Relaxed structures from a DFT study of the step H* + H* → H2(g) (at two neighbouring atoms of a step's edge (C-H and C-H); with very narrow terraces) on H-covered 4H-SiC(0001) with bilayer steps

They can include metastable forms, forms that only their symmetry keeps from distorting, and reference structures, such as a clean host or a free molecule. Many lattices were held, and may come from another functional. Learned potentials proposed many of the starting structures, and made any amorphous part.

A slab (80 C, 64 H and 80 Si atoms), relaxed in r2SCAN+rVV10 with the first 96 atoms held:
224
Lattice="12.2996 0 0 0 21.3035 0 0 0 18" pbc="T T F"
H 0 1.775 4.75
H 3.075 1.775 4.75
H 6.15 1.775 4.75
H 9.225 1.775 4.75
H 1.537 4.438 4.75
H 4.612 4.438 4.75
H 7.687 4.438 4.75
H 10.762 4.438 4.75
H 0 7.101 4.75
H 3.075 7.101 4.75
H 6.15 7.101 4.75
H 9.225 7.101 4.75
H 1.537 9.764 4.75
H 4.612 9.764 4.75
H 7.687 9.764 4.75
H 10.762 9.764 4.75
H 0 12.427 4.75
H 3.075 12.427 4.75
H 6.15 12.427 4.75
H 9.225 12.427 4.75
H 1.537 15.09 4.75
H 4.612 15.09 4.75
H 7.687 15.09 4.75
H 10.762 15.09 4.75
H 0 17.753 4.75
H 3.075 17.753 4.75
H 6.15 17.753 4.75
H 9.225 17.753 4.75
H 1.537 20.416 4.75
H 4.612 20.416 4.75
H 7.687 20.416 4.75
H 10.762 20.416 4.75
C 0 1.775 5.83
C 3.075 1.775 5.83
C 6.15 1.775 5.83
C 9.225 1.775 5.83
C 1.537 4.438 5.83
C 4.612 4.438 5.83
C 7.687 4.438 5.83
C 10.762 4.438 5.83
C 0 7.101 5.83
C 3.075 7.101 5.83
C 6.15 7.101 5.83
C 9.225 7.101 5.83
C 1.537 9.764 5.83
C 4.612 9.764 5.83
C 7.687 9.764 5.83
C 10.762 9.764 5.83
C 0 12.427 5.83
C 3.075 12.427 5.83
C 6.15 12.427 5.83
C 9.225 12.427 5.83
C 1.537 15.09 5.83
C 4.612 15.09 5.83
C 7.687 15.09 5.83
C 10.762 15.09 5.83
C 0 17.753 5.83
C 3.075 17.753 5.83
C 6.15 17.753 5.83
C 9.225 17.753 5.83
C 1.537 20.416 5.83
C 4.612 20.416 5.83
C 7.687 20.416 5.83
C 10.762 20.416 5.83
Si 0 0 6.457
Si 3.075 0 6.457
Si 6.15 0 6.457
Si 9.225 0 6.457
Si 1.537 2.663 6.457
Si 4.612 2.663 6.457
Si 7.687 2.663 6.457
Si 10.762 2.663 6.457
Si 0 5.326 6.457
Si 3.075 5.326 6.457
Si 6.15 5.326 6.457
Si 9.225 5.326 6.457
Si 1.537 7.989 6.457
Si 4.612 7.989 6.457
Si 7.687 7.989 6.457
Si 10.762 7.989 6.457
Si 0 10.652 6.457
Si 3.075 10.652 6.457
Si 6.15 10.652 6.457
Si 9.225 10.652 6.457
Si 1.537 13.315 6.457
Si 4.612 13.315 6.457
Si 7.687 13.315 6.457
Si 10.762 13.315 6.457
Si 0 15.978 6.457
Si 3.075 15.978 6.457
Si 6.15 15.978 6.457
Si 9.225 15.978 6.457
Si 1.537 18.641 6.457
Si 4.612 18.641 6.457
Si 7.687 18.641 6.457
Si 10.762 18.641 6.457
C 0 0.008 8.297
C 3.075 0.008 8.297
C 6.15 0.008 8.297
C 9.225 0.008 8.297
C 1.538 2.65 8.328
C 4.612 2.65 8.328
C 7.688 2.65 8.328
C 10.762 2.65 8.328
C 1.538 13.321 8.345
C 4.612 13.321 8.345
C 7.688 13.321 8.345
C 10.762 13.321 8.345
C 0 15.994 8.349
C 3.075 15.994 8.349
C 6.15 15.994 8.349
C 9.225 15.994 8.349
C 0 5.298 8.35
C 3.075 5.298 8.35
C 6.15 5.298 8.35
C 9.225 5.298 8.35
C 1.538 7.968 8.352
C 4.612 7.968 8.352
C 7.688 7.968 8.352
C 10.762 7.968 8.352
C 0 10.645 8.358
C 3.075 10.645 8.358
C 6.15 10.645 8.358
C 9.225 10.645 8.358
C 1.538 18.678 8.401
C 4.612 18.677 8.4
C 7.688 18.677 8.401
C 10.762 18.678 8.401
Si 0 1.758 8.922
Si 3.075 1.758 8.923
Si 6.15 1.758 8.922
Si 9.225 1.758 8.923
Si 1.538 4.402 8.98
Si 4.612 4.402 8.98
Si 7.687 4.402 8.98
Si 10.762 4.402 8.98
Si 0 7.067 8.984
Si 3.075 7.067 8.984
Si 6.15 7.067 8.984
Si 9.225 7.067 8.984
Si 1.538 9.745 8.993
Si 4.612 9.745 8.993
Si 7.687 9.745 8.993
Si 10.762 9.745 8.993
Si 0 12.429 8.956
Si 3.075 12.429 8.956
Si 6.15 12.429 8.956
Si 9.225 12.429 8.956
Si 1.538 15.1 8.964
Si 4.612 15.1 8.964
Si 7.687 15.1 8.964
Si 10.762 15.1 8.964
Si 0 17.772 8.995
Si 3.075 17.771 8.995
Si 6.15 17.772 8.995
Si 9.225 17.771 8.995
Si 1.538 20.499 9.008
Si 4.612 20.499 9.008
Si 7.687 20.499 9.008
Si 10.762 20.499 9.008
H 0 12.463 10.447
H 3.075 12.463 10.448
H 6.15 12.463 10.447
H 9.225 12.463 10.448
H 1.538 15.092 10.454
H 4.612 15.092 10.454
H 7.687 15.092 10.454
H 10.762 15.092 10.454
H 0 17.734 10.486
H 3.075 17.734 10.486
H 6.15 17.734 10.486
H 9.225 17.734 10.486
C 0 1.592 10.799
C 3.075 1.591 10.799
C 6.15 1.592 10.799
C 9.225 1.591 10.799
C 1.538 4.298 10.867
C 4.612 4.298 10.867
C 7.688 4.298 10.867
C 10.762 4.298 10.867
C 0 6.996 10.871
C 3.075 6.996 10.871
C 6.15 6.996 10.871
C 9.225 6.996 10.871
C 1.538 9.639 10.869
C 4.612 9.639 10.869
C 7.688 9.639 10.869
C 10.762 9.639 10.869
Si 1.537 0.523 11.098
Si 4.612 0.523 11.098
Si 7.687 0.523 11.098
Si 10.762 0.523 11.098
H 1.538 10.655 11.292
H 4.612 10.655 11.292
H 7.688 10.655 11.292
H 10.762 10.655 11.292
Si 0 3.368 11.469
Si 3.075 3.368 11.47
Si 6.15 3.368 11.469
Si 9.225 3.368 11.47
Si 1.537 6.089 11.485
Si 4.612 6.089 11.485
Si 7.687 6.089 11.485
Si 10.762 6.089 11.485
Si 0 8.774 11.499
Si 3.075 8.773 11.5
Si 6.15 8.774 11.499
Si 9.225 8.773 11.5
H 1.537 21.204 12.447
H 4.613 21.204 12.447
H 7.687 21.204 12.447
H 10.762 21.204 12.447
H 0 3.354 12.959
H 3.075 3.354 12.96
H 6.15 3.354 12.959
H 9.225 3.354 12.96
H 1.537 6.096 12.976
H 4.613 6.096 12.976
H 7.687 6.096 12.976
H 10.762 6.096 12.976
H 0 8.777 12.989
H 3.075 8.776 12.99
H 6.15 8.777 12.989
H 9.225 8.777 12.99

A slab (80 C, 64 H and 80 Si atoms), relaxed in rev-vdW-DF2 with the first 96 atoms held:
224
Lattice="12.2996 0 0 0 21.3035 0 0 0 18" pbc="T T F"
H 0 1.775 4.75
H 3.075 1.775 4.75
H 6.15 1.775 4.75
H 9.225 1.775 4.75
H 1.537 4.438 4.75
H 4.612 4.438 4.75
H 7.687 4.438 4.75
H 10.762 4.438 4.75
H 0 7.101 4.75
H 3.075 7.101 4.75
H 6.15 7.101 4.75
H 9.225 7.101 4.75
H 1.537 9.764 4.75
H 4.612 9.764 4.75
H 7.687 9.764 4.75
H 10.762 9.764 4.75
H 0 12.427 4.75
H 3.075 12.427 4.75
H 6.15 12.427 4.75
H 9.225 12.427 4.75
H 1.537 15.09 4.75
H 4.612 15.09 4.75
H 7.687 15.09 4.75
H 10.762 15.09 4.75
H 0 17.753 4.75
H 3.075 17.753 4.75
H 6.15 17.753 4.75
H 9.225 17.753 4.75
H 1.537 20.416 4.75
H 4.612 20.416 4.75
H 7.687 20.416 4.75
H 10.762 20.416 4.75
C 0 1.775 5.83
C 3.075 1.775 5.83
C 6.15 1.775 5.83
C 9.225 1.775 5.83
C 1.537 4.438 5.83
C 4.612 4.438 5.83
C 7.687 4.438 5.83
C 10.762 4.438 5.83
C 0 7.101 5.83
C 3.075 7.101 5.83
C 6.15 7.101 5.83
C 9.225 7.101 5.83
C 1.537 9.764 5.83
C 4.612 9.764 5.83
C 7.687 9.764 5.83
C 10.762 9.764 5.83
C 0 12.427 5.83
C 3.075 12.427 5.83
C 6.15 12.427 5.83
C 9.225 12.427 5.83
C 1.537 15.09 5.83
C 4.612 15.09 5.83
C 7.687 15.09 5.83
C 10.762 15.09 5.83
C 0 17.753 5.83
C 3.075 17.753 5.83
C 6.15 17.753 5.83
C 9.225 17.753 5.83
C 1.537 20.416 5.83
C 4.612 20.416 5.83
C 7.687 20.416 5.83
C 10.762 20.416 5.83
Si 0 0 6.457
Si 3.075 0 6.457
Si 6.15 0 6.457
Si 9.225 0 6.457
Si 1.537 2.663 6.457
Si 4.612 2.663 6.457
Si 7.687 2.663 6.457
Si 10.762 2.663 6.457
Si 0 5.326 6.457
Si 3.075 5.326 6.457
Si 6.15 5.326 6.457
Si 9.225 5.326 6.457
Si 1.537 7.989 6.457
Si 4.612 7.989 6.457
Si 7.687 7.989 6.457
Si 10.762 7.989 6.457
Si 0 10.652 6.457
Si 3.075 10.652 6.457
Si 6.15 10.652 6.457
Si 9.225 10.652 6.457
Si 1.537 13.315 6.457
Si 4.612 13.315 6.457
Si 7.687 13.315 6.457
Si 10.762 13.315 6.457
Si 0 15.978 6.457
Si 3.075 15.978 6.457
Si 6.15 15.978 6.457
Si 9.225 15.978 6.457
Si 1.537 18.641 6.457
Si 4.612 18.641 6.457
Si 7.687 18.641 6.457
Si 10.762 18.641 6.457
C 0 0.004 8.304
C 3.075 0.004 8.304
C 6.15 0.004 8.304
C 9.225 0.004 8.304
C 1.538 2.65 8.337
C 4.612 2.65 8.337
C 7.687 2.65 8.337
C 10.762 2.65 8.337
C 0 5.299 8.36
C 3.075 5.299 8.36
C 6.15 5.299 8.36
C 9.225 5.299 8.36
C 1.538 7.97 8.361
C 4.612 7.97 8.361
C 7.687 7.97 8.361
C 10.762 7.97 8.361
C 0 10.646 8.365
C 3.075 10.646 8.365
C 6.15 10.646 8.365
C 9.225 10.646 8.365
C 1.538 13.321 8.353
C 4.612 13.321 8.353
C 7.687 13.321 8.353
C 10.762 13.321 8.353
C 0 15.994 8.358
C 3.075 15.994 8.358
C 6.15 15.994 8.358
C 9.225 15.994 8.358
C 1.538 18.675 8.405
C 4.612 18.675 8.405
C 7.687 18.675 8.405
C 10.762 18.675 8.405
Si 0 1.755 8.937
Si 3.075 1.755 8.937
Si 6.15 1.755 8.937
Si 9.225 1.755 8.937
Si 1.537 4.402 8.997
Si 4.612 4.402 8.997
Si 7.687 4.402 8.997
Si 10.762 4.402 8.997
Si 0 7.069 9
Si 3.075 7.069 9
Si 6.15 7.069 9
Si 9.225 7.069 9
Si 1.537 9.747 9.007
Si 4.612 9.747 9.007
Si 7.687 9.747 9.007
Si 10.762 9.747 9.007
Si 0 12.429 8.971
Si 3.075 12.429 8.971
Si 6.15 12.429 8.971
Si 9.225 12.429 8.971
Si 1.538 15.1 8.98
Si 4.612 15.1 8.98
Si 7.687 15.1 8.98
Si 10.762 15.1 8.98
Si 0 17.771 9.01
Si 3.075 17.771 9.01
Si 6.15 17.771 9.01
Si 9.225 17.771 9.01
Si 1.538 20.493 9.022
Si 4.612 20.493 9.022
Si 7.687 20.493 9.022
Si 10.762 20.493 9.022
H 0 12.466 10.475
H 3.075 12.466 10.475
H 6.15 12.467 10.475
H 9.225 12.466 10.475
H 1.538 15.092 10.482
H 4.612 15.092 10.482
H 7.687 15.092 10.482
H 10.762 15.092 10.482
H 0 17.737 10.513
H 3.075 17.737 10.513
H 6.15 17.737 10.513
H 9.225 17.737 10.513
C 0 1.578 10.821
C 3.075 1.578 10.821
C 6.15 1.578 10.821
C 9.225 1.578 10.821
C 1.537 4.293 10.892
C 4.612 4.293 10.892
C 7.687 4.293 10.892
C 10.762 4.293 10.892
C 0 7 10.895
C 3.075 7 10.895
C 6.15 7 10.895
C 9.225 7 10.895
C 1.537 9.655 10.892
C 4.612 9.655 10.892
C 7.687 9.655 10.892
C 10.762 9.655 10.892
Si 1.537 0.502 11.12
Si 4.612 0.502 11.12
Si 7.687 0.502 11.12
Si 10.762 0.502 11.12
H 1.537 10.682 11.311
H 4.612 10.682 11.311
H 7.687 10.682 11.311
H 10.762 10.682 11.311
Si 0 3.358 11.5
Si 3.075 3.358 11.5
Si 6.15 3.358 11.5
Si 9.225 3.358 11.5
Si 1.537 6.089 11.515
Si 4.612 6.089 11.515
Si 7.687 6.089 11.515
Si 10.762 6.089 11.515
Si 0 8.783 11.53
Si 3.075 8.783 11.531
Si 6.15 8.783 11.531
Si 9.225 8.783 11.531
H 1.538 21.174 12.479
H 4.612 21.174 12.479
H 7.687 21.174 12.479
H 10.762 21.174 12.479
H 0 3.345 13.002
H 3.075 3.345 13.002
H 6.15 3.345 13.002
H 9.225 3.345 13.002
H 1.537 6.095 13.018
H 4.612 6.095 13.018
H 7.687 6.095 13.018
H 10.762 6.095 13.018
H 0 8.782 13.032
H 3.075 8.782 13.032
H 6.15 8.782 13.032
H 9.225 8.782 13.032

A slab (80 C, 64 H and 80 Si atoms), relaxed in PBEsol with the first 96 atoms held:
224
Lattice="12.2996 0 0 0 21.3035 0 0 0 18" pbc="T T F"
H 0 1.775 4.75
H 3.075 1.775 4.75
H 6.15 1.775 4.75
H 9.225 1.775 4.75
H 1.537 4.438 4.75
H 4.612 4.438 4.75
H 7.687 4.438 4.75
H 10.762 4.438 4.75
H 0 7.101 4.75
H 3.075 7.101 4.75
H 6.15 7.101 4.75
H 9.225 7.101 4.75
H 1.537 9.764 4.75
H 4.612 9.764 4.75
H 7.687 9.764 4.75
H 10.762 9.764 4.75
H 0 12.427 4.75
H 3.075 12.427 4.75
H 6.15 12.427 4.75
H 9.225 12.427 4.75
H 1.537 15.09 4.75
H 4.612 15.09 4.75
H 7.687 15.09 4.75
H 10.762 15.09 4.75
H 0 17.753 4.75
H 3.075 17.753 4.75
H 6.15 17.753 4.75
H 9.225 17.753 4.75
H 1.537 20.416 4.75
H 4.612 20.416 4.75
H 7.687 20.416 4.75
H 10.762 20.416 4.75
C 0 1.775 5.83
C 3.075 1.775 5.83
C 6.15 1.775 5.83
C 9.225 1.775 5.83
C 1.537 4.438 5.83
C 4.612 4.438 5.83
C 7.687 4.438 5.83
C 10.762 4.438 5.83
C 0 7.101 5.83
C 3.075 7.101 5.83
C 6.15 7.101 5.83
C 9.225 7.101 5.83
C 1.537 9.764 5.83
C 4.612 9.764 5.83
C 7.687 9.764 5.83
C 10.762 9.764 5.83
C 0 12.427 5.83
C 3.075 12.427 5.83
C 6.15 12.427 5.83
C 9.225 12.427 5.83
C 1.537 15.09 5.83
C 4.612 15.09 5.83
C 7.687 15.09 5.83
C 10.762 15.09 5.83
C 0 17.753 5.83
C 3.075 17.753 5.83
C 6.15 17.753 5.83
C 9.225 17.753 5.83
C 1.537 20.416 5.83
C 4.612 20.416 5.83
C 7.687 20.416 5.83
C 10.762 20.416 5.83
Si 0 0 6.457
Si 3.075 0 6.457
Si 6.15 0 6.457
Si 9.225 0 6.457
Si 1.537 2.663 6.457
Si 4.612 2.663 6.457
Si 7.687 2.663 6.457
Si 10.762 2.663 6.457
Si 0 5.326 6.457
Si 3.075 5.326 6.457
Si 6.15 5.326 6.457
Si 9.225 5.326 6.457
Si 1.537 7.989 6.457
Si 4.612 7.989 6.457
Si 7.687 7.989 6.457
Si 10.762 7.989 6.457
Si 0 10.652 6.457
Si 3.075 10.652 6.457
Si 6.15 10.652 6.457
Si 9.225 10.652 6.457
Si 1.537 13.315 6.457
Si 4.612 13.315 6.457
Si 7.687 13.315 6.457
Si 10.762 13.315 6.457
Si 0 15.978 6.457
Si 3.075 15.978 6.457
Si 6.15 15.978 6.457
Si 9.225 15.978 6.457
Si 1.537 18.641 6.457
Si 4.612 18.641 6.457
Si 7.687 18.641 6.457
Si 10.762 18.641 6.457
C 0 0.005 8.299
C 3.075 0.005 8.299
C 6.15 0.005 8.299
C 9.225 0.005 8.299
C 1.538 2.649 8.332
C 4.613 2.649 8.332
C 7.687 2.649 8.332
C 10.762 2.649 8.332
C 1.538 13.321 8.347
C 4.612 13.321 8.347
C 7.687 13.321 8.347
C 10.762 13.321 8.347
C 0 5.298 8.352
C 3.075 5.298 8.352
C 6.15 5.298 8.352
C 9.225 5.298 8.352
C 1.538 7.97 8.354
C 4.612 7.97 8.354
C 7.687 7.97 8.354
C 10.762 7.97 8.354
C 0 10.645 8.359
C 3.075 10.645 8.359
C 6.15 10.645 8.359
C 9.225 10.645 8.359
C 0 15.995 8.35
C 3.075 15.995 8.35
C 6.15 15.995 8.35
C 9.225 15.995 8.35
C 1.538 18.678 8.4
C 4.612 18.678 8.4
C 7.687 18.678 8.4
C 10.762 18.678 8.4
Si 0 1.756 8.929
Si 3.075 1.756 8.929
Si 6.15 1.756 8.929
Si 9.225 1.756 8.929
Si 1.538 4.402 8.984
Si 4.612 4.402 8.984
Si 7.687 4.402 8.984
Si 10.762 4.402 8.984
Si 0 7.068 8.987
Si 3.075 7.068 8.987
Si 6.15 7.068 8.987
Si 9.225 7.068 8.987
Si 1.537 9.745 8.997
Si 4.612 9.745 8.997
Si 7.687 9.745 8.997
Si 10.762 9.745 8.997
Si 0 12.428 8.959
Si 3.075 12.428 8.959
Si 6.15 12.428 8.959
Si 9.225 12.428 8.959
Si 1.537 15.101 8.967
Si 4.612 15.101 8.967
Si 7.687 15.101 8.967
Si 10.762 15.101 8.967
Si 0 17.771 8.997
Si 3.075 17.771 8.997
Si 6.15 17.771 8.997
Si 9.225 17.771 8.997
Si 1.538 20.496 9.011
Si 4.612 20.496 9.011
Si 7.687 20.496 9.011
Si 10.762 20.496 9.011
H 0 12.463 10.465
H 3.075 12.463 10.465
H 6.15 12.463 10.465
H 9.225 12.463 10.465
H 1.538 15.094 10.471
H 4.612 15.094 10.471
H 7.687 15.094 10.471
H 10.762 15.094 10.471
H 0 17.73 10.502
H 3.075 17.73 10.502
H 6.15 17.73 10.502
H 9.225 17.73 10.502
C 0 1.585 10.809
C 3.075 1.585 10.809
C 6.15 1.585 10.809
C 9.225 1.585 10.809
C 1.538 4.295 10.873
C 4.612 4.295 10.873
C 7.687 4.295 10.873
C 10.762 4.295 10.873
C 0 6.996 10.875
C 3.075 6.996 10.875
C 6.15 6.996 10.875
C 9.225 6.996 10.875
C 1.537 9.645 10.876
C 4.612 9.645 10.876
C 7.687 9.645 10.876
C 10.762 9.645 10.876
Si 1.538 0.513 11.1
Si 4.612 0.513 11.1
Si 7.687 0.513 11.1
Si 10.762 0.513 11.1
H 1.537 10.672 11.298
H 4.612 10.672 11.298
H 7.687 10.672 11.298
H 10.762 10.672 11.298
Si 0 3.365 11.477
Si 3.075 3.365 11.477
Si 6.15 3.365 11.477
Si 9.225 3.365 11.477
Si 1.538 6.088 11.49
Si 4.612 6.088 11.49
Si 7.687 6.088 11.49
Si 10.762 6.088 11.49
Si 0 8.774 11.507
Si 3.075 8.774 11.507
Si 6.15 8.774 11.507
Si 9.225 8.774 11.507
H 1.538 21.179 12.458
H 4.612 21.179 12.458
H 7.687 21.179 12.458
H 10.762 21.179 12.458
H 0 3.36 12.981
H 3.075 3.36 12.981
H 6.15 3.36 12.981
H 9.225 3.36 12.981
H 1.538 6.098 12.996
H 4.612 6.098 12.996
H 7.687 6.098 12.996
H 10.762 6.098 12.996
H 0 8.768 13.012
H 3.075 8.768 13.012
H 6.15 8.768 13.012
H 9.225 8.768 13.012
